Relaxed structures from a DFT study of these cases:
- HfCl4 adsorbed on a full inhibitor layer of acetylacetone (enol) (bound by Hacac + OH* → C5H7O2* + H2O; 3.0 per nm²) on hydroxylated monoclinic ZrO2(-111), with 4.5 bridging OH per nm²
- the reaction O-H* + HfCl4 → O-HfCl3* + HCl at a full inhibitor layer of acetylacetone (enol) (bound by Hacac + OH* → C5H7O2* + H2O; 3.0 per nm²) on hydroxylated monoclinic ZrO2(-111), with 4.5 bridging OH per nm²
- HfCl4 adsorbed on a full inhibitor layer of acetylacetone (enol) (bound by Hacac + OH* → C5H7O2* + H2O; 3.0 per nm²), less one molecule per cell, on hydroxylated monoclinic ZrO2(-111), with 4.5 bridging OH per nm²
- the reaction O-H* + HfCl4 → O-HfCl3* + HCl at a full inhibitor layer of acetylacetone (enol) (bound by Hacac + OH* → C5H7O2* + H2O; 3.0 per nm²), less one molecule per cell, on hydroxylated monoclinic ZrO2(-111), with 4.5 bridging OH per nm²

They can include metastable forms and reference structures, such as a clean host or a free molecule. Learned potentials proposed many of the starting structures, and made any amorphous part.

A slab (C20Cl4H36HfO82Zr36), relaxed in r2SCAN+rVV10 with the first 45 atoms held:
179
Lattice="11.9703 0 0 -4.9808 11.1149 0 0 0 32.5" pbc="T T F"
H 0.136 2.003 6.001
H 6.455 5.707 6.001
H 0.808 9.414 6
H 7.439 2.711 6.131
H 1.79 6.416 6.131
H -3.862 10.115 6.135
O -0.314 2.757 6.399
O 6.005 6.461 6.4
O 0.357 10.167 6.4
O 7.946 3.331 6.665
O 2.297 7.037 6.664
O -3.355 10.739 6.665
O 10.665 0.424 7.316
O 5.014 4.129 7.315
O -0.636 7.834 7.316
O 4.149 0.677 7.63
O 8.146 0.699 7.563
Zr 9.684 2.355 7.648
O -1.501 4.382 7.631
O 2.496 4.404 7.561
Zr 4.033 6.059 7.648
O -3.155 8.109 7.562
O 4.819 8.087 7.63
Zr -1.617 9.764 7.648
Zr 3.741 2.632 8.046
Zr -1.91 6.337 8.046
Zr 4.411 10.042 8.046
Zr 6.226 0.108 8.101
Zr 0.575 3.813 8.1
Zr 6.894 7.518 8.101
O 1.751 2.014 8.175
O 8.07 5.719 8.178
O 2.42 9.424 8.178
Zr 0.501 0.4 8.405
Zr 6.821 4.106 8.405
Zr 1.17 7.811 8.405
O 5.89 2.14 8.743
O 0.24 5.845 8.743
O 6.559 9.55 8.743
O -0.659 2.231 9.026
O 5.661 5.936 9.027
O 0.01 9.641 9.027
O 8.57 3.07 9.241
O 2.919 6.775 9.241
O -2.731 10.48 9.241
O 3.804 3.029 9.986
O -1.85 6.713 9.976
O 4.473 10.425 9.978
O 6.672 0.196 10.316
O 1.037 3.896 10.319
O 7.345 7.597 10.31
O 0.244 0.314 10.545
O 6.564 4.027 10.543
O 0.91 7.724 10.543
Zr -0.085 5.732 10.84
Zr 6.225 9.446 10.843
Zr 5.54 2.052 10.874
O 4.242 0.465 11.025
O -1.401 4.169 11.033
O 4.918 7.872 11.031
Zr -0.265 2.338 11.177
Zr 6.042 6.041 11.18
Zr 0.389 9.755 11.178
Zr 8.629 3.545 11.257
Zr 2.972 7.265 11.256
Zr -2.674 10.965 11.261
O 9.748 1.726 11.421
O 4.102 5.45 11.444
O -1.562 9.14 11.42
Zr -2.872 7.567 11.55
Zr 8.422 0.162 11.55
Zr 2.806 3.852 11.595
O 1.813 1.866 11.86
O 8.117 5.563 11.871
O 2.454 9.285 11.855
O 7.309 1.998 12.081
O 1.664 5.7 12.086
O -4.004 9.397 12.086
O -1.12 6.619 12.408
O 5.186 10.287 12.426
O 4.537 2.907 12.468
O -0.206 2.8 13.186
O 6.144 6.56 13.226
O 0.445 10.236 13.208
O 8.994 3.634 13.472
O 3.315 7.395 13.464
O -2.314 11.034 13.452
O 8.104 0.076 13.644
O -3.203 7.467 13.644
O 2.45 3.757 13.697
Zr 1.551 1.748 13.996
Zr 7.863 5.447 13.99
Zr 2.186 9.2 13.999
O 0.218 0.174 14.117
O 6.567 3.878 14.131
O 0.9 7.588 14.198
Zr 7.702 2.06 14.274
Zr 2.052 5.774 14.255
Zr -1.098 7.01 14.349
Zr -3.584 9.467 14.25
Zr 5.236 10.732 14.362
Zr 4.572 3.339 14.499
O 0.103 5.184 14.643
O 5.802 1.49 14.752
Zr -1.258 3.605 14.798
O 4.086 5.375 14.801
Zr 5.007 7.317 14.782
O 6.489 8.907 14.827
O 9.775 1.554 14.932
O -1.565 8.959 14.928
Zr -0.632 11.004 14.856
O 3.31 1.75 15.095
O -2.356 5.493 15.08
O 3.973 9.209 15.087
O 0.496 2.527 15.677
O 1.126 9.947 15.658
O 6.76 6.111 15.8
O -3.137 10.552 16.124
O 8.094 2.893 16.301
O 2.137 6.34 16.332
H 0.958 3.015 16.364
O 5.025 3.705 16.646
H 1.31 9.987 16.597
H 11.433 0.706 16.823
H -0.195 7.951 16.783
O 4.588 7.423 16.946
O -1.303 3.94 16.978
O 4.335 0.036 17.108
H 7.92 0.226 17.076
C 7.024 5.991 17.079
H 9.075 6.45 17.142
H 6.51 10.059 17.108
H 6.449 1.176 17.249
H -0.269 6.197 17.181
H 8.026 7.867 17.223
C -3.587 11.069 17.193
C 1.68 7.086 17.251
C 8.292 2.267 17.389
C 0.192 7.155 17.44
C 6.906 11.026 17.432
C 7.458 1.05 17.64
C 8.149 6.839 17.577
C 5.186 4.37 17.686
C 3.929 7.928 17.894
C 6.297 5.227 17.96
C 2.246 0.521 18.144
C 3.647 0.453 18.084
C 10.404 3.382 18.081
C 2.533 7.832 18.068
C 9.281 2.591 18.33
H 11.627 0.095 18.474
H -0.081 7.444 18.456
H 3.491 3.406 18.583
H 3.484 5.178 18.619
H 7.441 0.763 18.691
C 4.112 4.288 18.738
H 8.223 6.825 18.662
H 4.635 9.78 18.675
H 0.37 2.98 18.851
H 2.098 8.366 18.905
H 5.747 8.425 18.907
C 4.698 8.716 18.923
H 6.493 5.412 19.009
H 1.802 0.89 19.059
H 5.111 1.655 19.074
C -0.52 3.542 19.154
H -0.222 4.59 19.219
C 4.425 0.842 19.316
H 9.239 2.075 19.282
H 0.054 11.105 19.627
H 4.518 4.306 19.751
H 4.282 8.585 19.923
H 3.782 1.144 20.141
H -0.847 3.189 20.131
Cl -2.247 8.892 20.303
Cl 8.981 5.309 21.118
Cl 0.55 6.627 21.363
Hf -1.682 7.125 21.658
Cl -2.05 7.707 23.854

A slab (C20Cl4H36HfO82Zr36), relaxed in r2SCAN+rVV10 with the first 45 atoms held:
179
Lattice="11.9703 0 0 -4.9808 11.1149 0 0 0 32.5" pbc="T T F"
H 0.136 2.003 6.001
H 6.455 5.707 6.001
H 0.808 9.414 6
H 7.439 2.711 6.131
H 1.79 6.416 6.131
H -3.862 10.115 6.135
O -0.314 2.757 6.399
O 6.005 6.461 6.4
O 0.357 10.167 6.4
O 7.946 3.331 6.665
O 2.297 7.037 6.664
O -3.355 10.739 6.665
O 10.665 0.424 7.316
O 5.014 4.129 7.315
O -0.636 7.834 7.316
O 4.149 0.677 7.63
O 8.146 0.699 7.563
Zr 9.684 2.355 7.648
O -1.501 4.382 7.631
O 2.496 4.404 7.561
Zr 4.033 6.059 7.648
O -3.155 8.109 7.562
O 4.819 8.087 7.63
Zr -1.617 9.764 7.648
Zr 3.741 2.632 8.046
Zr -1.91 6.337 8.046
Zr 4.411 10.042 8.046
Zr 6.226 0.108 8.101
Zr 0.575 3.813 8.1
Zr 6.894 7.518 8.101
O 1.751 2.014 8.175
O 8.07 5.719 8.178
O 2.42 9.424 8.178
Zr 0.501 0.4 8.405
Zr 6.821 4.106 8.405
Zr 1.17 7.811 8.405
O 5.89 2.14 8.743
O 0.24 5.845 8.743
O 6.559 9.55 8.743
O -0.659 2.231 9.026
O 5.661 5.936 9.027
O 0.01 9.641 9.027
O 8.57 3.07 9.241
O 2.919 6.775 9.241
O -2.731 10.48 9.241
O 3.805 3.029 9.986
O -1.849 6.716 9.976
O 4.475 10.428 9.976
O 6.672 0.197 10.314
O 1.037 3.896 10.319
O 7.346 7.596 10.31
O 0.245 0.315 10.546
O 6.564 4.028 10.544
O 0.91 7.724 10.543
Zr -0.085 5.733 10.84
Zr 6.226 9.446 10.842
Zr 5.54 2.052 10.872
O 4.24 0.465 11.02
O -1.401 4.168 11.026
O 4.919 7.871 11.028
Zr -0.267 2.341 11.18
Zr 6.043 6.042 11.183
Zr 0.389 9.755 11.177
Zr 8.629 3.549 11.256
Zr 2.973 7.266 11.254
Zr -2.675 10.966 11.263
O 9.75 1.729 11.425
O 4.103 5.449 11.445
O -1.56 9.139 11.426
Zr 8.423 0.163 11.546
Zr 2.806 3.851 11.595
Zr -2.872 7.565 11.551
O 2.456 9.287 11.849
O 1.809 1.867 11.865
O 8.117 5.565 11.871
O 7.31 1.999 12.077
O 1.665 5.699 12.083
O -4.003 9.397 12.084
O -1.126 6.606 12.409
O 5.184 10.286 12.422
O 4.535 2.901 12.468
O -0.204 2.82 13.193
O 6.145 6.561 13.231
O 0.45 10.251 13.202
O 8.997 3.638 13.468
O 3.323 7.397 13.456
O -2.314 11.037 13.455
O 8.106 0.077 13.64
O -3.2 7.468 13.648
O 2.455 3.762 13.698
Zr 1.55 1.754 14.001
Zr 7.866 5.448 13.993
Zr 2.19 9.203 13.991
O 0.217 0.178 14.106
O 6.565 3.882 14.117
O 0.893 7.599 14.148
Zr 2.053 5.781 14.246
Zr 7.706 2.063 14.261
Zr -1.093 7.016 14.348
Zr -3.585 9.469 14.251
Zr 5.238 10.731 14.358
Zr 4.574 3.341 14.499
O 0.12 5.2 14.679
O 5.809 1.498 14.762
Zr -1.261 3.605 14.811
O 4.091 5.375 14.81
Zr 5.003 7.318 14.785
O 6.485 8.908 14.814
Zr -0.626 11.007 14.848
O 9.776 1.555 14.927
O -1.558 8.967 14.923
O 3.31 1.749 15.096
O -2.348 5.49 15.08
O 3.972 9.209 15.084
O 0.484 2.525 15.678
O 1.131 9.949 15.654
O 6.78 6.108 15.812
O -3.186 10.516 16.137
O 8.134 2.952 16.256
O 2.223 6.491 16.273
H 0.915 2.959 16.419
O 5.035 3.702 16.645
H 1.364 10.054 16.577
H -0.144 8.031 16.736
H 11.409 0.71 16.816
O -1.253 3.984 17.006
O 4.684 7.485 16.979
O 4.299 0.018 17.1
H 7.925 0.337 17.132
C 7.039 5.98 17.091
H -0.162 6.275 17.136
H -2.876 6.421 17.138
H 6.441 10.063 17.109
H 6.439 1.277 17.236
C 1.754 7.219 17.202
C -3.632 11.032 17.208
H 8.06 7.843 17.267
C 8.271 2.388 17.387
C 0.266 7.249 17.394
C 6.856 11.022 17.433
C 8.178 6.805 17.597
C 7.44 1.173 17.656
C 5.179 4.38 17.68
C 4.008 7.99 17.912
C 6.293 5.226 17.966
C 2.601 7.959 18.026
C 3.612 0.415 18.085
C 10.294 3.624 18.14
C 2.21 0.462 18.164
C 9.179 2.808 18.366
H -0.021 7.522 18.409
H 11.57 0.102 18.471
H 3.44 5.199 18.523
H 3.473 3.428 18.575
H 7.398 0.921 18.715
C 4.077 4.325 18.706
H 8.27 6.767 18.682
H 2.163 8.504 18.855
H 5.837 8.533 18.89
H 6.478 5.413 19.017
C 4.766 8.661 19.031
H 1.772 0.838 19.079
H 5.027 1.682 19.062
H 0.193 3.896 19.15
H 4.532 9.73 19.056
C 4.398 0.825 19.305
C -0.866 4.102 19.318
H 9.052 2.406 19.363
H -0.969 5.189 19.387
H 5.07 0.008 19.579
H 4.45 4.4 19.728
H 4.467 8.246 19.997
H 3.762 1.072 20.154
H -1.186 3.66 20.261
Cl -1.351 8.453 20.748
Cl 1.612 6.148 21.165
Cl 2.039 9.872 21.557
Hf 0.615 8.089 21.89
Cl 0.159 7.906 24.137

A slab (C20Cl4H36HfO82Zr36), relaxed in r2SCAN+rVV10 with the first 45 atoms held:
179
Lattice="11.9703 0 0 -4.9808 11.1149 0 0 0 32.5" pbc="T T F"
H 0.136 2.003 6.001
H 6.455 5.707 6.001
H 0.808 9.414 6
H 7.439 2.711 6.131
H 1.79 6.416 6.131
H -3.862 10.115 6.135
O -0.314 2.757 6.399
O 6.005 6.461 6.4
O 0.357 10.167 6.4
O 7.946 3.331 6.665
O 2.297 7.037 6.664
O -3.355 10.739 6.665
O 10.665 0.424 7.316
O 5.014 4.129 7.315
O -0.636 7.834 7.316
O 4.149 0.677 7.63
O 8.146 0.699 7.563
Zr 9.684 2.355 7.648
O -1.501 4.382 7.631
O 2.496 4.404 7.561
Zr 4.033 6.059 7.648
O -3.155 8.109 7.562
O 4.819 8.087 7.63
Zr -1.617 9.764 7.648
Zr 3.741 2.632 8.046
Zr -1.91 6.337 8.046
Zr 4.411 10.042 8.046
Zr 6.226 0.108 8.101
Zr 0.575 3.813 8.1
Zr 6.894 7.518 8.101
O 1.751 2.014 8.175
O 8.07 5.719 8.178
O 2.42 9.424 8.178
Zr 0.501 0.4 8.405
Zr 6.821 4.106 8.405
Zr 1.17 7.811 8.405
O 5.89 2.14 8.743
O 0.24 5.845 8.743
O 6.559 9.55 8.743
O -0.659 2.231 9.026
O 5.661 5.936 9.027
O 0.01 9.641 9.027
O 8.57 3.07 9.241
O 2.919 6.775 9.241
O -2.731 10.48 9.241
O 3.805 3.029 9.986
O -1.849 6.714 9.977
O 4.473 10.425 9.977
O 6.672 0.195 10.316
O 1.037 3.896 10.32
O 7.346 7.596 10.31
O 0.244 0.314 10.546
O 6.564 4.028 10.544
O 0.91 7.724 10.543
Zr -0.085 5.733 10.84
Zr 6.226 9.445 10.843
Zr 5.54 2.051 10.873
O 4.242 0.465 11.023
O -1.401 4.169 11.031
O 4.918 7.871 11.03
Zr -0.266 2.339 11.179
Zr 6.043 6.041 11.181
Zr 0.389 9.755 11.179
Zr 8.629 3.546 11.256
Zr 2.972 7.266 11.255
Zr -2.674 10.965 11.262
O 9.748 1.727 11.422
O 4.103 5.45 11.444
O -1.561 9.139 11.421
Zr 8.422 0.161 11.549
Zr 2.806 3.853 11.594
Zr -2.872 7.566 11.55
O 1.811 1.866 11.862
O 8.118 5.563 11.87
O 2.454 9.285 11.855
O 7.309 1.998 12.079
O 1.665 5.701 12.086
O -4.003 9.396 12.086
O -1.12 6.616 12.409
O 5.186 10.287 12.424
O 4.536 2.904 12.466
O -0.207 2.805 13.19
O 6.146 6.559 13.229
O 0.446 10.238 13.209
O 8.995 3.635 13.471
O 3.318 7.396 13.465
O -2.313 11.034 13.453
O 8.104 0.075 13.643
O -3.2 7.466 13.647
O 2.452 3.759 13.695
Zr 1.551 1.75 13.996
Zr 7.864 5.446 13.991
Zr 2.187 9.201 14
O 0.219 0.174 14.114
O 6.565 3.88 14.128
O 0.899 7.591 14.188
Zr 7.703 2.06 14.267
Zr 2.053 5.775 14.254
Zr -1.095 7.012 14.35
Zr -3.583 9.467 14.251
Zr 5.238 10.731 14.361
Zr 4.571 3.339 14.497
O 0.107 5.189 14.653
O 5.804 1.492 14.755
Zr -1.26 3.605 14.806
O 4.09 5.374 14.801
Zr 5.007 7.317 14.784
O 6.489 8.906 14.822
O 9.776 1.552 14.93
O -1.562 8.96 14.927
Zr -0.632 11.005 14.855
O 3.309 1.749 15.093
O -2.353 5.489 15.082
O 3.973 9.21 15.088
O 0.492 2.534 15.672
O 1.126 9.949 15.662
O 6.773 6.113 15.808
O -3.147 10.541 16.127
O 8.113 2.921 16.275
O 2.165 6.381 16.317
H 0.934 2.97 16.405
O 5.006 3.699 16.649
H 1.328 10.014 16.596
H 11.423 0.726 16.756
H -0.179 7.972 16.814
O -1.276 3.964 17.001
O 4.615 7.434 16.952
O 4.317 0.045 17.11
H 7.938 0.281 17.084
C 7.036 5.966 17.085
H 9.095 6.393 17.117
H 6.488 10.086 17.094
H 6.452 1.209 17.238
H -0.23 6.207 17.161
C 1.707 7.112 17.246
C -3.608 11.091 17.176
H 8.074 7.819 17.3
C 8.28 2.328 17.386
C 0.22 7.163 17.446
C 6.882 11.062 17.394
C 7.459 1.102 17.639
C 8.187 6.77 17.596
C 5.168 4.374 17.683
C 3.954 7.948 17.894
C 6.292 5.211 17.958
C 3.622 0.49 18.068
C 2.22 0.565 18.118
C 10.317 3.546 18.131
C 2.559 7.856 18.067
H 11.588 0.166 18.425
C 9.211 2.719 18.357
H -0.049 7.411 18.473
H 3.442 3.457 18.569
H 3.491 5.23 18.62
H 7.437 0.822 18.692
C 4.089 4.318 18.731
H 8.293 6.694 18.677
H 4.65 9.805 18.681
H 2.125 8.387 18.906
H 5.779 8.457 18.881
C 4.727 8.739 18.918
H 1.768 0.975 19.012
H 5.082 1.716 19.032
H 6.494 5.383 19.009
H 0.253 3.747 19.081
C 4.394 0.911 19.294
H 9.116 2.275 19.339
C -0.796 3.959 19.301
H -0.881 5.042 19.43
H 5.002 0.068 19.63
H 4.494 4.314 19.744
H 4.333 8.594 19.925
H 3.748 1.239 20.107
H -1.086 3.47 20.23
Cl -1.953 8.737 20.23
Cl 6.958 10.693 21.28
Cl 6.977 6.931 21.521
Hf -3.713 8.838 21.701
Cl -2.885 8.98 23.842

A slab (C20Cl3H35HfO82Zr36), relaxed in r2SCAN+rVV10 with the first 45 atoms held:
177
Lattice="11.9703 0 0 -4.9808 11.1149 0 0 0 32.5" pbc="T T F"
H 0.136 2.003 6.001
H 6.455 5.707 6.001
H 0.808 9.414 6
H 7.439 2.711 6.131
H 1.79 6.416 6.131
H -3.862 10.115 6.135
O -0.314 2.757 6.399
O 6.005 6.461 6.4
O 0.357 10.167 6.4
O 7.946 3.331 6.665
O 2.297 7.037 6.664
O -3.355 10.739 6.665
O 10.665 0.424 7.316
O 5.014 4.129 7.315
O -0.636 7.834 7.316
O 4.149 0.677 7.63
O 8.146 0.699 7.563
Zr 9.684 2.355 7.648
O -1.501 4.382 7.631
O 2.496 4.404 7.561
Zr 4.033 6.059 7.648
O -3.155 8.109 7.562
O 4.819 8.087 7.63
Zr -1.617 9.764 7.648
Zr 3.741 2.632 8.046
Zr -1.91 6.337 8.046
Zr 4.411 10.042 8.046
Zr 6.226 0.108 8.101
Zr 0.575 3.813 8.1
Zr 6.894 7.518 8.101
O 1.751 2.014 8.175
O 8.07 5.719 8.178
O 2.42 9.424 8.178
Zr 0.501 0.4 8.405
Zr 6.821 4.106 8.405
Zr 1.17 7.811 8.405
O 5.89 2.14 8.743
O 0.24 5.845 8.743
O 6.559 9.55 8.743
O -0.659 2.231 9.026
O 5.661 5.936 9.027
O 0.01 9.641 9.027
O 8.57 3.07 9.241
O 2.919 6.775 9.241
O -2.731 10.48 9.241
O 3.806 3.034 9.983
O -1.849 6.722 9.988
O 4.467 10.417 9.977
O 6.667 0.183 10.302
O 1.037 3.89 10.329
O 7.357 7.605 10.314
O 0.246 0.304 10.548
O 6.57 4.034 10.545
O 0.913 7.728 10.538
Zr 6.233 9.439 10.847
Zr 5.535 2.052 10.868
Zr -0.096 5.736 10.86
O 4.238 0.466 11.033
O -1.397 4.165 11.038
O 4.91 7.88 11.021
Zr 0.399 9.746 11.145
Zr -0.265 2.329 11.182
Zr 8.633 3.541 11.248
Zr 6.049 6.051 11.166
Zr 2.967 7.276 11.265
Zr -2.677 10.947 11.262
O 9.743 1.717 11.411
O 4.104 5.458 11.444
O -1.553 9.144 11.418
Zr 8.413 0.146 11.545
Zr 2.807 3.862 11.588
Zr -2.848 7.57 11.589
O 1.826 1.843 11.871
O 8.145 5.578 11.868
O 2.423 9.287 11.896
O 7.305 1.987 12.05
O 1.665 5.71 12.081
O -4 9.387 12.114
O -1.092 6.639 12.448
O 5.172 10.289 12.416
O 4.534 2.902 12.464
O -0.214 2.754 13.184
O 6.182 6.614 13.17
O 0.428 10.251 13.18
O 8.997 3.613 13.436
O 3.255 7.415 13.476
O -2.303 10.978 13.512
O 8.072 0.081 13.648
O 2.445 3.754 13.683
O -3.114 7.522 13.728
Zr 1.547 1.754 13.994
Zr 7.85 5.443 13.961
O 0.221 0.165 14.107
O 6.571 3.888 14.07
Zr 2.117 9.219 14.087
Zr 7.738 2.071 14.232
Zr 2.057 5.757 14.258
Zr -3.621 9.481 14.329
Zr 5.214 10.736 14.345
O 0.902 7.566 14.363
Zr 4.579 3.391 14.483
O 0.08 5.125 14.532
Zr -1.09 6.917 14.461
O 4.151 5.388 14.649
Zr 4.437 0.02 14.736
O 5.802 1.518 14.698
Zr 4.997 7.35 14.726
Zr -1.276 3.564 14.815
O 6.452 8.93 14.761
O 9.774 1.556 14.896
O 3.307 1.788 15.103
O -2.395 5.411 15.078
O 3.94 9.241 15.061
O -1.499 8.93 15.327
O 0.477 2.512 15.65
O 6.729 6.173 15.674
O 0.917 9.948 15.746
O 7.988 2.823 16.218
O -3.415 10.462 16.248
O 2.315 5.808 16.343
H 0.888 2.862 16.443
O 5.108 3.766 16.646
H 11.128 0.782 16.779
H -3.046 7.127 16.842
O 4.612 7.438 16.818
C 7.071 6.133 16.941
H 7.422 0.263 17.012
O -1.398 3.749 17.024
Cl -0.436 6.651 17.098
H 7.545 8.177 17.148
Hf -0.317 9.07 17.113
H 6.169 10.133 17.105
C 1.071 0.006 17.203
H 6.118 1.37 17.327
O -0.99 11.074 17.25
C 8.06 2.254 17.361
C 7.982 7.204 17.387
C 6.578 11.102 17.406
C 7.135 1.123 17.629
H 2.396 3.428 17.61
C 2.527 5.523 17.559
C 5.605 4.218 17.7
H 0.829 4.267 17.758
C 6.596 5.226 17.843
C 4.242 7.258 18.015
C 1.897 0.698 18.109
C 1.875 4.279 18.067
C 3.263 0.5 18.192
C 10.068 3.478 18.151
C 8.946 2.662 18.35
H 11.273 0.199 18.435
C 3.321 6.285 18.412
H 8.209 7.157 18.446
H 7.169 0.793 18.665
Cl 1.535 9.104 18.674
H 4.209 3.124 18.878
H 6.944 5.368 18.858
H 5.953 8.172 18.921
H 4.479 9.147 18.902
H 1.419 1.173 18.956
C 5.15 3.64 19.008
Cl -1.869 8.801 19.04
C 4.871 8.138 19.053
H 1.944 4.182 19.15
H -0.888 5.03 19.218
H 5.002 0.976 19.347
H 8.771 2.3 19.355
H 5.904 2.928 19.355
C -1.208 4.001 19.381
C 3.951 0.755 19.491
H 3.211 6.11 19.473
H -0.315 3.405 19.585
H 5.057 4.413 19.77
H -1.091 10.932 20.05
H 3.458 1.531 20.073
H 4.625 7.825 20.065
H 10.113 3.951 20.253

A slab (C20Cl4H36HfO82Zr36), relaxed in r2SCAN+rVV10 with the first 45 atoms held:
179
Lattice="11.9703 0 0 -4.9808 11.1149 0 0 0 32.5" pbc="T T F"
H 0.136 2.003 6.001
H 6.455 5.707 6.001
H 0.808 9.414 6
H 7.439 2.711 6.131
H 1.79 6.416 6.131
H -3.862 10.115 6.135
O -0.314 2.757 6.399
O 6.005 6.461 6.4
O 0.357 10.167 6.4
O 7.946 3.331 6.665
O 2.297 7.037 6.664
O -3.355 10.739 6.665
O 10.665 0.424 7.316
O 5.014 4.129 7.315
O -0.636 7.834 7.316
O 4.149 0.677 7.63
O 8.146 0.699 7.563
Zr 9.684 2.355 7.648
O -1.501 4.382 7.631
O 2.496 4.404 7.561
Zr 4.033 6.059 7.648
O -3.155 8.109 7.562
O 4.819 8.087 7.63
Zr -1.617 9.764 7.648
Zr 3.741 2.632 8.046
Zr -1.91 6.337 8.046
Zr 4.411 10.042 8.046
Zr 6.226 0.108 8.101
Zr 0.575 3.813 8.1
Zr 6.894 7.518 8.101
O 1.751 2.014 8.175
O 8.07 5.719 8.178
O 2.42 9.424 8.178
Zr 0.501 0.4 8.405
Zr 6.821 4.106 8.405
Zr 1.17 7.811 8.405
O 5.89 2.14 8.743
O 0.24 5.845 8.743
O 6.559 9.55 8.743
O -0.659 2.231 9.026
O 5.661 5.936 9.027
O 0.01 9.641 9.027
O 8.57 3.07 9.241
O 2.919 6.775 9.241
O -2.731 10.48 9.241
O 3.81 3.037 9.98
O -1.853 6.727 9.988
O 4.465 10.425 9.968
O 6.666 0.186 10.297
O 1.035 3.893 10.326
O 7.352 7.59 10.319
O 0.24 0.307 10.546
O 0.912 7.729 10.531
O 6.577 4.048 10.552
Zr 6.237 9.441 10.849
Zr 5.536 2.051 10.869
Zr -0.104 5.739 10.851
O 4.235 0.462 11.033
O -1.405 4.17 11.023
O 4.927 7.867 11.04
Zr 0.39 9.746 11.132
Zr -0.265 2.333 11.17
Zr 6.057 6.055 11.212
Zr 2.981 7.273 11.239
Zr 8.625 3.562 11.262
Zr -2.69 10.94 11.27
O 9.746 1.731 11.424
O -1.546 9.138 11.426
Zr 8.414 0.167 11.529
O 4.112 5.457 11.462
Zr 2.811 3.849 11.586
Zr -2.859 7.572 11.603
O 1.825 1.848 11.863
O 8.128 5.596 11.914
O 2.431 9.285 11.87
O 7.305 1.995 12.058
O 1.677 5.721 12.06
O -4.01 9.373 12.092
O -1.104 6.61 12.447
O 5.122 10.271 12.391
O 4.544 2.897 12.455
O -0.185 2.821 13.163
O 0.467 10.282 13.172
O 6.179 6.575 13.301
O 8.985 3.635 13.446
O 3.308 7.434 13.445
O -2.338 10.967 13.465
O 8.07 0.08 13.642
O 2.456 3.774 13.672
O -3.083 7.568 13.746
O 0.152 0.177 13.958
Zr 1.533 1.726 13.991
Zr 7.856 5.451 14.042
Zr 2.161 9.197 14.002
O 6.579 3.874 14.104
Zr 2.07 5.781 14.191
O 0.886 7.629 14.176
Zr 7.734 2.077 14.255
Zr 5.183 10.742 14.315
Zr -1.068 6.988 14.434
Zr -3.678 9.505 14.397
Zr 4.585 3.381 14.491
O 0.157 5.199 14.602
Zr 4.395 0.011 14.662
O 5.832 1.48 14.746
O 4.141 5.377 14.716
O 6.374 8.938 14.659
Zr -1.246 3.591 14.768
Zr 4.928 7.354 14.819
O 9.771 1.586 14.864
O 3.338 1.773 14.997
O -2.311 5.428 15.024
O 3.886 9.254 15.109
O -1.375 9.138 15.218
O 0.522 2.595 15.6
O 0.869 9.939 15.883
O 6.926 5.82 15.991
O -3.372 11.08 16.015
O 2.591 6.684 16.128
O 7.961 2.771 16.29
H 10.99 0.789 16.545
H 0.85 2.8 16.477
H 1.487 10.309 16.53
O 4.794 3.589 16.641
Cl -3.489 8.452 16.804
O -1.381 3.663 16.936
O 5.106 7.674 16.913
H 6.276 10.144 16.885
H 0.99 4.86 17.025
Cl -0.459 6.733 17.046
C 1.002 0.267 17.085
C 11.495 0.056 17.189
H 2.58 4.112 17.226
C 7.126 5.493 17.224
H 9.231 5.859 17.199
H 6.074 1.428 17.293
C 2.654 6.196 17.309
Hf -0.868 9.074 17.278
C 8.046 2.262 17.455
O -1.171 11.105 17.521
C 1.925 4.919 17.574
C 5.124 4.043 17.775
H 7.341 0.307 17.87
C 6.966 1.336 17.908
C 8.423 5.754 17.906
C 10.252 3.234 18.076
C 6.19 4.884 18.056
C 4.574 7.536 18.061
H 11.127 0.208 18.202
C 1.691 0.757 18.213
C 9.095 2.5 18.345
C 3.44 6.762 18.308
C 3.033 0.505 18.433
H 8.364 6.668 18.498
H 1.741 4.777 18.637
H 8.622 4.941 18.6
H 3.55 2.91 18.681
Cl 1.177 9.233 18.671
H 6.725 1.499 18.959
H 0.198 3.199 19.018
C 4.378 3.54 18.98
H 6.357 8.221 19.022
H 1.107 1.065 19.069
H 6.441 4.941 19.11
C -0.806 3.579 19.219
C 5.28 8.213 19.194
H 4.937 9.253 19.224
H 8.977 2.112 19.349
H -0.728 4.668 19.282
H 3.212 6.514 19.334
Cl -1.901 8.563 19.466
H 5.054 2.969 19.616
H 4.01 4.377 19.575
C 3.605 0.648 19.803
H 4.682 0.78 19.759
H -1.161 3.186 20.169
H 5.042 7.76 20.155
H -1.558 10.817 20.321
H 3.128 1.451 20.362
